Relaxed surfaces of Sr2CdAs2 (Cmc21)

Miller indices refer to the conventional cell with roughly a = 4.5 Å, b = 17.3 Å, c = 7.4 Å. A slab's termination, or an adsorbate's site, needn't be the most stable one. Unless it was free, the lattice is the bulk crystal's, which may come from another functional.

A (001) slab (8 As, 4 Cd and 8 Sr atoms), relaxed in r2SCAN+rVV10 with the first 8 atoms held:
20
Lattice="4.4473 0 0 -2.2236 8.4443 0 0 0 29.3999" pbc="T T F"
Sr 0 5.015 12.7
As 2.224 7.38 13.064
As 2.224 2.959 13.406
Cd 0 1.615 14.107
Sr 0 7.863 15.293
Sr 2.224 3.429 16.497
As 0 1.064 16.861
As 0 5.485 17.203
Sr 0 7.964 7.74
As 0 1.03 9.166
Sr 2.224 3.403 9.335
As 0 5.537 9.539
Cd 2.224 6.869 10.354
Sr 2.224 0.536 11.575
Cd 2.224 6.769 17.964
Sr 2.224 0.516 19.057
Sr 0 5.176 20.499
As 2.224 7.442 20.606
As 2.224 3.032 20.776
Cd 0 1.669 21.216

A (021) slab (12 As, 6 Cd and 12 Sr atoms), relaxed in r2SCAN+rVV10 with the first 10 atoms held:
30
Lattice="4.4473 0 0 -2.2236 11.3562 0 0 0 30.5282" pbc="T T F"
As 0 11.205 13.346
Sr 0 8.16 13.516
Cd 2.224 5.734 14.103
As 0 4.266 14.48
Cd 2.224 10.674 14.766
Sr 2.224 2.265 15.33
As 2.224 7.985 15.782
Sr 0 5.983 17.093
Sr 0 9.834 17.117
As 0 0.749 17.182
As 0 5.879 7.693
Sr 0 2.903 8.01
As 2.224 10.565 8.702
Cd 2.224 0.448 8.983
Cd 2.224 5.586 8.994
Sr 0 8.386 9.451
As 2.224 2.843 10.176
Sr 0 4.821 11.398
Sr 0 0.901 11.537
As 2.224 7.044 11.561
As 2.224 4.87 18.963
Sr 2.224 1.892 19.169
Cd 2.224 10.786 19.684
As 0 9.325 20.134
Cd 0 4.565 20.439
Sr 2.224 7.249 21.065
As 0 1.642 21.607
Sr 0 11.123 22.466
As 0 5.863 22.77
Sr 2.224 3.839 22.893

A (010) slab (8 As, 4 Cd and 8 Sr atoms), relaxed in r2SCAN+rVV10:
20
Lattice="4.4473 0 0 0 7.5932 0 0 0 30.7032" pbc="T T F"
Sr 0 7.082 7.993
As 0 4.098 8.101
Cd 2.224 4.693 9.392
As 2.224 7.563 10.031
Sr 0 2.254 10.535
Sr 0 5.928 11.688
As 2.224 3.755 12.238
Cd 2.224 1.039 12.758
As 0 0.27 14.049
Sr 0 3.364 14.582
Sr 2.224 7.16 16.121
As 2.224 4.067 16.654
Cd 0 4.836 17.945
As 0 7.552 18.466
Sr 2.224 2.132 19.015
Sr 2.224 6.05 20.168
As 0 3.766 20.672
Cd 0 0.897 21.311
As 2.224 0.302 22.602
Sr 2.224 3.285 22.71

A (011) slab (12 As, 6 Cd and 12 Sr atoms), relaxed in r2SCAN+rVV10 with the first 10 atoms held:
30
Lattice="4.4473 0 0 0 18.5171 0 0 0 25.3375" pbc="T T F"
As 2.224 12.819 11.163
Cd 0 14.332 11.251
Sr 0 10.655 11.362
Sr 2.224 16.822 11.432
Sr 0 6.503 11.909
As 2.224 1.256 12.199
As 2.224 8.646 12.664
Cd 0 0.318 13.389
As 0 15.964 13.536
Sr 2.224 13.658 14.175
As 0 2.002 7.661
Sr 0 6.072 8.088
Sr 2.224 18.393 8.133
Cd 2.224 3.253 8.2
Sr 2.224 14.123 8.503
As 0 8.992 8.695
As 0 16.149 8.997
Cd 2.224 8.261 9.867
As 2.224 5.19 9.998
Sr 0 2.841 10.875
As 0 5.087 14.64
Cd 2.224 6.634 14.653
Sr 0 9.157 14.867
Sr 2.224 2.78 14.968
Sr 2.224 17.426 15.584
As 0 12.123 15.722
As 0 0.892 16.013
Cd 2.224 10.997 16.58
As 2.224 8.25 16.951
Sr 0 6.367 17.412
